Relaxed structures from a DFT study of NiCl adsorbed on Al/Ni-terminated NiAl(110) precovered with 7.5 Al(CH3) per nm²

They can include metastable forms and reference structures, such as a clean host or a free molecule. Learned potentials proposed many of the starting structures, and made any amorphous part.

A slab (Al39C7ClH21Ni33), relaxed in rev-vdW-DF2 with the first 32 atoms held:
101
Lattice="9.9787 0 0 -3.3262 9.408 0 0 0 25" pbc="T T F"
Ni 0 0 6
Al 2.495 0 6
Ni 4.989 0 6
Al 7.484 0 6
Al -0.832 2.352 6
Ni 1.663 2.352 6
Al 4.158 2.352 6
Ni 6.652 2.352 6
Ni -1.663 4.704 6
Al 0.832 4.704 6
Ni 3.326 4.704 6
Al 5.821 4.704 6
Al -2.495 7.056 6
Ni 0 7.056 6
Al 2.495 7.056 6
Ni 4.989 7.056 6
Al 0.832 1.176 8.037
Ni 3.326 1.176 8.037
Al 5.821 1.176 8.037
Ni 8.316 1.176 8.037
Ni 0 3.528 8.037
Al 2.495 3.528 8.037
Ni 4.989 3.528 8.037
Al 7.484 3.528 8.037
Al -0.832 5.88 8.037
Ni 1.663 5.88 8.037
Al 4.158 5.88 8.037
Ni 6.653 5.88 8.037
Ni -1.663 8.232 8.037
Al 0.832 8.232 8.037
Ni 3.326 8.232 8.037
Al 5.821 8.232 8.037
Ni 1.662 2.35 10.002
Al 4.139 2.351 10.023
Ni 6.617 2.371 10.021
Al 0.826 4.677 10.03
Ni 3.333 4.722 10.036
Ni 0.025 7.035 10.02
Ni 4.989 0.007 10.087
Al 9.114 2.323 10.105
Al 5.844 4.746 10.059
Ni 8.315 4.693 10.079
Al 2.52 7.093 10.051
Ni 5.01 7.091 10.075
Al -0.846 9.371 10.096
Ni 6.625 9.369 10.077
Al 7.477 0.029 10.156
Al -2.471 7.057 10.152
Al 0.861 1.212 11.948
Ni 1.655 5.877 11.944
Ni 3.338 1.251 12.034
Ni 4.988 3.527 11.955
Al 5.796 1.223 12.127
Al 7.493 3.467 12.087
Ni 0.028 3.554 12.068
Al -0.78 5.866 12.094
Al 4.152 5.88 12.055
Al 0.766 8.231 12.085
Al 5.773 8.168 12.146
Al 2.53 3.591 12.158
Ni 3.23 8.209 12.249
Ni 6.668 5.793 12.28
Ni -1.712 8.313 12.495
Ni 8.424 1.156 12.555
Ni 1.538 2.265 13.928
Al 5.597 4.52 13.997
Al 2.355 6.791 13.982
Al 7.183 0.018 14.196
Al 2.926 0.267 14.152
Al -0.796 2.84 14.222
Al -2.293 6.785 14.191
Al 0.139 0.167 14.292
H -0.723 5.642 15.793
H 4.002 4.154 15.934
C 5.097 4.222 15.871
H 2.056 5.211 15.94
C 2.256 6.291 15.873
C 3.485 0.048 16.024
Cl 1.72 2.712 16.013
C 8.484 3.182 16.031
C -1.527 6.374 15.954
C 6.686 0.256 16.087
H 7.517 3.692 16.064
H 6.084 1.174 16.158
H 5.497 3.267 16.242
H 0.75 8.564 16.242
C 6.511 8.95 16.176
H 4.052 0.94 16.317
H 5.759 8.158 16.315
H 3.203 6.499 16.394
H 1.45 6.806 16.413
H -1.074 7.264 16.402
H 8.367 2.214 16.536
H 5.442 5.02 16.547
H 2.758 8.838 16.479
H 2.583 0.044 16.65
H -0.765 3.761 16.608
H -2.529 8.602 16.615
H 7.55 0.377 16.744
H 7.742 5.944 16.673
H 9.523 0.424 16.753

A slab (Al39C7ClH21Ni33), relaxed in rev-vdW-DF2 with the first 32 atoms held:
101
Lattice="9.9787 0 0 -3.3262 9.408 0 0 0 25" pbc="T T F"
Ni 0 0 6
Al 2.495 0 6
Ni 4.989 0 6
Al 7.484 0 6
Al -0.832 2.352 6
Ni 1.663 2.352 6
Al 4.158 2.352 6
Ni 6.652 2.352 6
Ni -1.663 4.704 6
Al 0.832 4.704 6
Ni 3.326 4.704 6
Al 5.821 4.704 6
Al -2.495 7.056 6
Ni 0 7.056 6
Al 2.495 7.056 6
Ni 4.989 7.056 6
Al 0.832 1.176 8.037
Ni 3.326 1.176 8.037
Al 5.821 1.176 8.037
Ni 8.316 1.176 8.037
Ni 0 3.528 8.037
Al 2.495 3.528 8.037
Ni 4.989 3.528 8.037
Al 7.484 3.528 8.037
Al -0.832 5.88 8.037
Ni 1.663 5.88 8.037
Al 4.158 5.88 8.037
Ni 6.653 5.88 8.037
Ni -1.663 8.232 8.037
Al 0.832 8.232 8.037
Ni 3.326 8.232 8.037
Al 5.821 8.232 8.037
Al 2.481 0.011 9.998
Al -0.821 2.352 10.041
Al 0.85 4.73 10.039
Ni 3.32 4.718 10.035
Al 7.449 7.036 10.048
Ni -0.022 7.063 10.038
Al 4.136 9.385 10.046
Ni 0 0.018 10.063
Ni 4.975 0.001 10.053
Ni 1.675 2.354 10.091
Al 4.191 2.391 10.091
Ni 6.652 2.355 10.149
Ni -1.656 4.715 10.062
Al 5.825 4.685 10.146
Ni 4.965 7.026 10.08
Al 2.466 7.055 10.079
Ni -1.702 8.291 11.937
Ni 8.32 1.131 11.964
Ni 3.252 1.159 11.954
Ni 0.109 3.536 11.967
Al 5.773 1.074 12.125
Al 2.583 3.528 12.104
Al 7.648 3.592 12.12
Al -0.816 5.919 12.076
Al 4.122 5.855 12.07
Ni 3.287 8.192 12.134
Al 5.8 8.234 12.066
Al 0.727 8.268 12.095
Ni 1.616 5.855 12.202
Ni 6.678 5.949 12.233
Al 0.808 1.181 12.428
Ni 5.152 3.478 12.483
Ni 8.936 2.47 13.933
Al 7.61 0.014 14.027
Al 3.924 1.983 14.035
Al 0.709 4.476 14.036
Al 2.355 7.13 14.031
Al -2.305 7.288 13.969
Al 5.579 5.111 14.173
Al 6.632 2.51 14.252
Cl 0.766 1.254 14.811
H 8.805 2.946 15.876
C 7.7 3.105 15.873
C -1.968 7.443 15.904
C 1.782 7.589 15.866
H 1.724 8.684 15.942
C 3.827 1.786 16.008
C 1.013 4.474 16.001
H 0.78 7.182 16.049
C 4.6 9.037 15.963
H 7.552 4.164 16.122
C 5.087 5.294 16.088
H -1.172 8.178 16.088
H 4.11 5.79 16.19
H 4.732 7.969 16.179
H 8.833 0.163 16.278
H 3.326 0.84 16.259
H 1.998 4.882 16.27
H -1.666 6.481 16.348
H 3.217 2.604 16.421
H 0.955 3.446 16.382
H 7.11 7.795 16.428
H 4.803 1.8 16.519
H 0.255 5.075 16.526
H 4.999 4.304 16.558
H 3.761 9.396 16.577
H 7.336 2.481 16.705
H 5.818 5.881 16.662
H 2.445 7.233 16.666

A slab (Al39C7ClH21Ni33), relaxed in rev-vdW-DF2 with the first 32 atoms held:
101
Lattice="9.9787 0 0 -3.3262 9.408 0 0 0 25" pbc="T T F"
Ni 0 0 6
Al 2.495 0 6
Ni 4.989 0 6
Al 7.484 0 6
Al -0.832 2.352 6
Ni 1.663 2.352 6
Al 4.158 2.352 6
Ni 6.652 2.352 6
Ni -1.663 4.704 6
Al 0.832 4.704 6
Ni 3.326 4.704 6
Al 5.821 4.704 6
Al -2.495 7.056 6
Ni 0 7.056 6
Al 2.495 7.056 6
Ni 4.989 7.056 6
Al 0.832 1.176 8.037
Ni 3.326 1.176 8.037
Al 5.821 1.176 8.037
Ni 8.316 1.176 8.037
Ni 0 3.528 8.037
Al 2.495 3.528 8.037
Ni 4.989 3.528 8.037
Al 7.484 3.528 8.037
Al -0.832 5.88 8.037
Ni 1.663 5.88 8.037
Al 4.158 5.88 8.037
Ni 6.653 5.88 8.037
Ni -1.663 8.232 8.037
Al 0.832 8.232 8.037
Ni 3.326 8.232 8.037
Al 5.821 8.232 8.037
Ni 1.662 2.35 10.002
Al 4.138 2.351 10.024
Ni 6.617 2.372 10.021
Al 0.826 4.677 10.03
Ni 3.333 4.722 10.036
Ni 0.025 7.035 10.02
Ni 4.988 0.006 10.087
Al 9.114 2.323 10.104
Al 5.843 4.746 10.058
Ni 8.315 4.693 10.079
Al 2.52 7.093 10.052
Ni 5.009 7.091 10.074
Al -0.846 9.371 10.096
Ni 6.625 9.369 10.077
Al 7.477 0.029 10.155
Al -2.472 7.057 10.152
Al 0.86 1.212 11.949
Ni 1.655 5.878 11.945
Ni 3.337 1.25 12.037
Ni 4.987 3.528 11.955
Al 5.795 1.223 12.124
Al 7.493 3.467 12.088
Ni 0.027 3.555 12.068
Al -0.78 5.866 12.093
Al 4.151 5.88 12.056
Al 0.766 8.231 12.086
Al 5.772 8.167 12.144
Al 2.529 3.591 12.16
Ni 3.23 8.211 12.249
Ni 6.667 5.793 12.278
Ni 8.422 1.154 12.549
Ni -1.715 8.311 12.494
Ni 1.539 2.262 13.931
Al 5.598 4.521 13.997
Al 2.357 6.794 13.982
Al 7.18 0.025 14.195
Al 2.921 0.261 14.155
Al -0.795 2.836 14.22
Al -2.295 6.783 14.19
Al 0.135 0.165 14.29
H -0.711 5.647 15.78
H 4.004 4.162 15.935
C 5.099 4.227 15.871
H 2.067 5.219 15.947
C 2.264 6.3 15.876
C -1.527 6.364 15.95
C 3.461 0.036 16.033
Cl 1.726 2.72 16.012
C 8.497 3.17 16.036
C 6.665 0.28 16.078
H 6.052 1.191 16.131
H 7.512 3.643 16.081
H 5.495 3.272 16.246
C 6.483 8.932 16.166
H 4.023 0.928 16.337
H 5.714 8.154 16.292
H 0.725 8.552 16.254
H 3.213 6.513 16.393
H 1.459 6.815 16.416
H -1.089 7.254 16.413
H 5.446 5.026 16.545
H 2.743 8.859 16.474
H 2.55 0.028 16.647
H 8.427 2.204 16.551
H -0.766 3.781 16.596
H -2.569 8.56 16.611
H 7.522 0.419 16.741
H 7.747 5.911 16.66
H 9.506 0.404 16.751

A slab (Al39C7ClH21Ni33), relaxed in rev-vdW-DF2 with the first 32 atoms held:
101
Lattice="9.9787 0 0 -3.3262 9.408 0 0 0 25" pbc="T T F"
Ni 0 0 6
Al 2.495 0 6
Ni 4.989 0 6
Al 7.484 0 6
Al -0.832 2.352 6
Ni 1.663 2.352 6
Al 4.158 2.352 6
Ni 6.652 2.352 6
Ni -1.663 4.704 6
Al 0.832 4.704 6
Ni 3.326 4.704 6
Al 5.821 4.704 6
Al -2.495 7.056 6
Ni 0 7.056 6
Al 2.495 7.056 6
Ni 4.989 7.056 6
Al 0.832 1.176 8.037
Ni 3.326 1.176 8.037
Al 5.821 1.176 8.037
Ni 8.316 1.176 8.037
Ni 0 3.528 8.037
Al 2.495 3.528 8.037
Ni 4.989 3.528 8.037
Al 7.484 3.528 8.037
Al -0.832 5.88 8.037
Ni 1.663 5.88 8.037
Al 4.158 5.88 8.037
Ni 6.653 5.88 8.037
Ni -1.663 8.232 8.037
Al 0.832 8.232 8.037
Ni 3.326 8.232 8.037
Al 5.821 8.232 8.037
Al 2.48 0.011 9.998
Al -0.822 2.352 10.041
Al 0.849 4.73 10.039
Ni 3.319 4.718 10.036
Al 7.448 7.036 10.048
Ni -0.023 7.063 10.038
Al 4.136 9.385 10.046
Ni -0.001 0.018 10.063
Ni 4.974 0.002 10.053
Ni 1.674 2.354 10.091
Al 4.19 2.392 10.091
Ni 6.652 2.356 10.148
Ni -1.657 4.715 10.062
Al 5.824 4.686 10.146
Ni 4.964 7.026 10.08
Al 2.466 7.055 10.079
Ni -1.703 8.291 11.937
Ni 8.318 1.131 11.964
Ni 3.251 1.159 11.953
Ni 0.108 3.537 11.968
Al 5.772 1.075 12.125
Al 2.582 3.528 12.104
Al 7.646 3.592 12.121
Al -0.817 5.92 12.076
Al 4.121 5.856 12.07
Ni 3.285 8.193 12.135
Al 5.798 8.234 12.066
Al 0.726 8.269 12.095
Ni 1.615 5.856 12.202
Ni 6.676 5.95 12.233
Al 0.807 1.182 12.427
Ni 5.15 3.479 12.483
Ni 8.934 2.469 13.932
Al 7.608 0.015 14.027
Al 3.921 1.983 14.035
Al 0.708 4.478 14.036
Al 2.352 7.131 14.032
Al -2.306 7.288 13.969
Al 5.577 5.112 14.174
Al 6.63 2.512 14.253
Cl 0.76 1.252 14.809
H 8.799 2.944 15.879
C 7.695 3.108 15.875
C -1.973 7.448 15.904
C 1.776 7.587 15.865
H 1.715 8.683 15.942
C 3.823 1.788 16.007
C 1.01 4.472 16.001
H 0.775 7.178 16.046
C 4.593 9.04 15.964
H 7.549 4.167 16.124
C 5.082 5.297 16.088
H -1.175 8.182 16.088
H 4.104 5.792 16.188
H 4.729 7.972 16.18
H 8.822 0.169 16.282
H 3.32 0.842 16.258
H 1.993 4.88 16.273
H 3.212 2.607 16.419
H 0.952 3.442 16.378
H -1.673 6.488 16.353
H 7.105 7.804 16.425
H 4.797 1.802 16.52
H 0.249 5.07 16.526
H 4.995 4.307 16.559
H 3.751 9.394 16.576
H 7.329 2.484 16.708
H 5.811 5.886 16.662
H 2.438 7.232 16.666

A slab (Al39C7ClH21Ni33), relaxed in rev-vdW-DF2 with the first 32 atoms held:
101
Lattice="9.9787 0 0 -3.3262 9.408 0 0 0 25" pbc="T T F"
Ni 0 0 6
Al 2.495 0 6
Ni 4.989 0 6
Al 7.484 0 6
Al -0.832 2.352 6
Ni 1.663 2.352 6
Al 4.158 2.352 6
Ni 6.652 2.352 6
Ni -1.663 4.704 6
Al 0.832 4.704 6
Ni 3.326 4.704 6
Al 5.821 4.704 6
Al -2.495 7.056 6
Ni 0 7.056 6
Al 2.495 7.056 6
Ni 4.989 7.056 6
Al 0.832 1.176 8.037
Ni 3.326 1.176 8.037
Al 5.821 1.176 8.037
Ni 8.316 1.176 8.037
Ni 0 3.528 8.037
Al 2.495 3.528 8.037
Ni 4.989 3.528 8.037
Al 7.484 3.528 8.037
Al -0.832 5.88 8.037
Ni 1.663 5.88 8.037
Al 4.158 5.88 8.037
Ni 6.653 5.88 8.037
Ni -1.663 8.232 8.037
Al 0.832 8.232 8.037
Ni 3.326 8.232 8.037
Al 5.821 8.232 8.037
Al 2.498 0.033 10
Ni 4.964 0.022 10.021
Al -0.82 2.34 10.007
Ni 6.628 2.3 10.047
Ni -1.625 4.728 10.015
Ni 3.322 4.708 10.048
Ni 0.012 0.019 10.072
Ni 1.656 2.358 10.079
Al 4.166 2.384 10.064
Al 0.851 4.732 10.051
Al 5.829 4.702 10.116
Al 7.45 7.029 10.085
Ni -0.006 7.071 10.072
Al 2.49 7.076 10.138
Al 4.136 9.35 10.093
Ni 4.978 7.031 10.156
Al 7.55 3.493 11.917
Ni -1.608 8.316 11.928
Ni 3.333 1.177 11.994
Ni 8.346 1.17 11.965
Ni 0.023 3.506 11.957
Al 5.863 1.101 12.129
Al 2.48 3.516 12.091
Al 4.037 5.767 12.087
Al -0.915 5.894 12.112
Al 0.818 8.282 12.091
Al 5.924 8.298 12.103
Ni 5.028 3.453 12.229
Ni 1.522 5.859 12.219
Al 0.87 1.201 12.428
Ni 6.502 5.861 12.403
Ni 3.503 8.195 12.474
Ni 8.595 2.787 13.913
Al 4.02 2.218 13.998
Al 0.659 4.465 14.035
Al -2.258 7.405 13.989
Al 6.433 4.153 14.086
Al 2.189 7.112 14.124
Al 7.865 0.325 14.174
Al 5.048 6.902 14.234
Cl 0.41 1.271 14.805
H 8.356 3.124 15.752
C 7.383 3.695 15.777
H 1.226 8.728 15.807
C 3.825 2.025 15.95
C -1.926 7.612 15.931
C 1.553 7.68 15.905
C 0.988 4.435 15.997
H 4.374 5.039 15.956
C 4.772 6.064 16.041
C 7.564 0.291 16.149
H -1.178 8.4 16.093
H 3.064 1.268 16.19
H 0.694 7.09 16.239
H 1.016 3.393 16.346
H 7.648 4.633 16.287
H 1.929 4.923 16.289
H 6.512 0.489 16.397
H 4.77 1.734 16.434
H 3.499 2.974 16.402
H 6.736 3.096 16.435
H -1.554 6.688 16.399
H 0.174 4.947 16.534
H 7.135 7.917 16.455
H 8.189 1.057 16.628
H 5.73 6.01 16.581
H 4.503 8.733 16.601
H 4.072 6.627 16.673
H 2.317 7.645 16.692

A slab (Al39C7H21Ni32), relaxed in rev-vdW-DF2 with the first 32 atoms held:
99
Lattice="9.9787 0 0 -3.3262 9.408 0 0 0 25" pbc="T T F"
Ni 0 0 6
Al 2.495 0 6
Ni 4.989 0 6
Al 7.484 0 6
Al -0.832 2.352 6
Ni 1.663 2.352 6
Al 4.158 2.352 6
Ni 6.652 2.352 6
Ni -1.663 4.704 6
Al 0.832 4.704 6
Ni 3.326 4.704 6
Al 5.821 4.704 6
Al -2.495 7.056 6
Ni 0 7.056 6
Al 2.495 7.056 6
Ni 4.989 7.056 6
Al 0.832 1.176 8.037
Ni 3.326 1.176 8.037
Al 5.821 1.176 8.037
Ni 8.316 1.176 8.037
Ni 0 3.528 8.037
Al 2.495 3.528 8.037
Ni 4.989 3.528 8.037
Al 7.484 3.528 8.037
Al -0.832 5.88 8.037
Ni 1.663 5.88 8.037
Al 4.158 5.88 8.037
Ni 6.653 5.88 8.037
Ni -1.663 8.232 8.037
Al 0.832 8.232 8.037
Ni 3.326 8.232 8.037
Al 5.821 8.232 8.037
Al 2.492 0.008 9.999
Ni 9.971 0.012 10.048
Ni -1.656 4.733 10.025
Al 0.841 4.715 10.046
Ni 3.305 4.71 10.035
Ni -0.014 7.054 10.032
Al 7.454 7.053 10.049
Al 7.484 0.008 10.113
Al 9.135 2.339 10.063
Ni 1.678 2.358 10.051
Al 4.189 2.373 10.095
Al 5.812 4.695 10.121
Al 2.474 7.037 10.073
Ni 4.963 7.048 10.101
Ni 1.677 9.387 10.061
Ni 6.635 2.345 10.156
Ni 3.278 1.127 11.981
Ni 0.048 3.532 11.99
Al 7.58 3.688 12.046
Ni -1.678 8.298 11.957
Al 2.576 3.477 12.096
Al 4.156 5.802 12.084
Al -0.817 5.92 12.08
Ni 3.267 8.092 12.146
Al 0.746 8.228 12.089
Al 5.805 8.302 12.072
Al 5.798 1.004 12.155
Al 0.824 1.199 12.199
Ni 8.316 1.337 12.212
Ni 1.637 5.789 12.198
Ni 6.672 6.012 12.213
Ni 5.132 3.365 12.418
Al 4.016 1.988 14.039
Al 0.796 4.464 13.988
Al -2.355 7.312 13.969
Al 4.256 9.203 14.028
Al 5.74 4.921 14.112
Al 2.326 7.056 14.051
Al 6.972 2.366 14.165
C 0.782 4.092 15.921
C -1.905 7.486 15.88
C 3.603 1.724 15.952
C 7.443 2.895 16.032
C 5.167 5.214 15.988
H 4.215 5.767 15.996
C 1.853 7.37 15.95
H -1.064 8.184 16.003
C 4.739 8.999 15.951
H 8.989 0.159 16.145
H 2.737 1.053 16.06
H 0.677 3.01 16.094
H 1.69 8.45 16.095
H 7.6 3.971 16.184
H 0.924 6.851 16.218
H 4.914 7.951 16.224
H 8.377 2.379 16.294
H -1.602 6.515 16.304
H 3.353 2.676 16.442
H 1.724 4.424 16.384
H -0.043 4.598 16.442
H 4.448 1.278 16.498
H 4.997 4.257 16.501
H -2.749 7.861 16.475
H 5.892 5.79 16.581
H 3.957 9.396 16.615
H 6.662 2.564 16.734
H 2.632 7.058 16.66
